Relaxed structures: MnI4

One point defect at a time was put into MnI4: I vacancy (1-fold site); Mn interstitial. The perfect cell has 30 atoms. Its lattice was held, and the atoms relaxed.

MnI4 (P-1), spin-polarized, relaxed in rVV10:
{"group": "P-1", "cell": {"a": 6.882, "b": 7.496, "c": 7.496, "alpha": 64.25, "beta": 89.51, "gamma": 89.51}, "sites": [["I", "2i", 0.073, 0.2363, 0.0043], ["I", "2i", 0.1057, 0.7572, 0.4949], ["I", "2i", 0.3944, 0.5048, 0.2421], ["I", "2i", 0.427, 0.996, 0.7636], ["Mn", "2i", 0.2501, 0.8583, 0.1413]]}

A neutral I vacancy (1-fold site) in MnI4 (P-1), 30-atom cell, spin-polarized, relaxed in rVV10:
29
Lattice="-6.2661 3.9862 -6.8933 6.4302 3.9862 -6.8703 0.0821 -7.9723 -6.8818" pbc="T T T"
Mn 0.237 1.146 -18.901
I 1.72 -0.92 -17.706
I -1.338 0.942 -16.705
Mn 0.156 -1.116 -15.488
I 1.767 -2.934 -14.531
I 1.671 0.922 -14.286
I -4.644 -3.036 -14.245
I -1.357 -0.928 -13.251
I 4.906 -1.044 -13.002
I -1.458 2.925 -13.019
Mn 0.164 1.131 -12.042
I -4.591 -1.04 -11.038
I 1.73 2.955 -11.045
I 1.69 -0.915 -10.818
I -1.371 0.918 -9.807
I -1.417 -3.001 -9.702
I 4.875 1.1 -9.585
I -1.59 5.108 -9.619
Mn 0.089 -1.174 -8.631
I 1.683 -2.971 -7.632
I -4.61 1.1 -7.625
I 1.641 0.938 -7.285
I -1.62 -1.082 -6.508
I 4.901 3.072 -6.335
I -1.334 2.999 -6.044
Mn -0.107 0.871 -5.242
I 1.573 -0.827 -3.932
I -1.431 0.994 -2.915
Mn 0.018 -1.097 -1.686

A neutral Mn interstitial in MnI4 (P-1), 30-atom cell, spin-polarized, relaxed in rVV10:
31
Lattice="-6.2661 3.9862 -6.8933 6.4302 3.9862 -6.8703 0.0821 -7.9723 -6.8818" pbc="T T T"
Mn 0.203 1.16 -18.943
I 1.742 -0.94 -17.723
I -1.395 1.048 -16.752
Mn 0.121 -1.038 -15.554
I -4.682 -3.047 -14.291
I 1.695 -3.003 -14.345
I 1.69 0.941 -14.328
I -1.444 -0.908 -13.226
I 4.922 -1.025 -13.129
I -1.419 2.982 -13.034
Mn 0.128 -3.125 -12.07
Mn 0.18 1.213 -12.028
I 1.787 -5.002 -10.953
I -4.648 -1.038 -11.028
I 1.803 2.97 -11
I 1.738 -0.898 -10.895
I -1.422 -2.974 -9.768
I -1.353 0.956 -9.775
I -1.532 5.088 -9.663
I 4.901 1 -9.585
Mn 0.173 -1.068 -8.545
I -4.636 1.033 -7.561
I 1.716 -2.928 -7.535
I 1.716 0.944 -7.331
I -1.546 -1.016 -6.428
I 4.9 3.05 -6.349
I -1.628 2.956 -6.243
Mn 0.045 0.99 -5.15
I 1.617 -0.998 -3.883
I -1.555 0.879 -2.92
Mn 0.022 -1.153 -1.69
